Relaxed crystal structures

Na2TaNbO6 (P21/c), relaxed in r2SCAN:
{"group": "P2_1/n", "cell": {"a": 5.455, "b": 5.524, "c": 7.771, "beta": 90}, "sites": [["Na", "4e", 0.5049, 0.0268, 0.75], ["Nb", "2a", 0, 0, 0], ["Ta", "2d", 0, 0, 0.5], ["O", "4e", 0.9299, 0.0144, 0.2501], ["O", "4e", 0.2115, 0.7122, 0.0359], ["O", "4e", 0.7888, 0.2875, 0.5359]]}

CsTaB2O6 (Amm2), relaxed in r2SCAN:
{"group": "Amm2", "cell": {"a": 3.89, "b": 7.62, "c": 9.865}, "sites": [["Ta", "2a", 0, 0, 0], ["Cs", "2b", 0.5, 0, 0.6172], ["B", "4d", 0, 0.1623, 0.2892], ["O", "2b", 0.5, 0, 0.9967], ["O", "4d", 0, 0.175, 0.1524], ["O", "2a", 0, 0, 0.3554], ["O", "4d", 0, 0.3083, 0.367]]}

RbTaB2O6 (Ima2), relaxed in r2SCAN:
{"group": "Ima2", "cell": {"a": 7.648, "b": 7.454, "c": 9.885}, "sites": [["Ta", "4a", 0, 0, 0], ["Rb", "4b", 0.25, -0.0114, 0.6103], ["B", "8c", 0.0212, 0.1645, 0.2877], ["O", "4b", 0.25, 0.9528, 0.0001], ["O", "8c", 0.0258, 0.1796, 0.1515], ["O", "4a", 0, 0, 0.3537], ["O", "8c", 0.037, 0.3115, 0.3665]]}

KTaB2O6 (Pmc21), relaxed in PBEsol:
{"group": "Pmc2_1", "cell": {"a": 3.863, "b": 7.329, "c": 9.685}, "sites": [["Ta", "2a", 0, 0.771, 0], ["K", "2b", 0.5, 0.7912, 0.6078], ["B", "2a", 0, 0.8621, 0.3123], ["B", "2a", 0, 0.5313, 0.2636], ["O", "2b", 0.5, 0.7703, 0.9949], ["O", "2a", 0, 0.9147, 0.1784], ["O", "2a", 0, 0.5533, 0.1239], ["O", "2a", 0, 0.6797, 0.3534], ["O", "2a", 0, 0.984, 0.4178], ["O", "2a", 0, 0.3614, 0.3206]]}

KTaB2O6 (Pmc21), relaxed in r2SCAN:
{"group": "Pmc2_1", "cell": {"a": 7.627, "b": 7.25, "c": 9.715}, "sites": [["Ta", "4c", 0.2509, 0.7703, 0], ["K", "2b", 0.5, 0.7747, 0.6077], ["K", "2a", 0, 0.7831, 0.5962], ["B", "4c", 0.2695, 0.8663, 0.3099], ["B", "4c", 0.2294, 0.5334, 0.2648], ["O", "2b", 0.5, 0.7208, 0.9928], ["O", "2a", 0, 0.8138, 1.001], ["O", "4c", 0.2742, 0.9164, 0.1764], ["O", "4c", 0.2227, 0.5529, 0.1258], ["O", "4c", 0.2459, 0.6843, 0.3522], ["O", "4c", 0.2886, 0.9893, 0.4135], ["O", "4c", 0.2211, 0.3638, 0.3233]]}

Ag2TaVO6 (Pmc21), relaxed in r2SCAN:
{"group": "Pmc2_1", "cell": {"a": 7.46, "b": 5.659, "c": 5.625}, "sites": [["Ag", "4c", 0.2553, 0.2175, 0], ["Ta", "2a", 0, 0.2572, 0.4848], ["V", "2b", 0.5, 0.2811, 0.5324], ["O", "2a", 0, 0.0443, 0.7504], ["O", "2a", 0, 0.4605, 0.1689], ["O", "2b", 0.5, 0.0924, 0.7622], ["O", "2b", 0.5, 0.4539, 0.164], ["O", "4c", 0.2624, 0.2474, 0.4467]]}

CsTaB2O6 (Cm), relaxed in HSE06:
{"group": "Cm", "cell": {"a": 9.855, "b": 7.596, "c": 3.92, "beta": 90.61}, "sites": [["Ta", "2a", 0, 0, 0.03], ["Cs", "2a", 0.6152, 0, 0.5099], ["B", "4b", 0.289, 0.1625, 0.002], ["O", "2a", 0.9975, 0, 0.5052], ["O", "4b", 0.1524, 0.1753, 0.0088], ["O", "2a", 0.3549, 0, -0.0012], ["O", "4b", 0.3672, 0.3086, -0.0009]]}
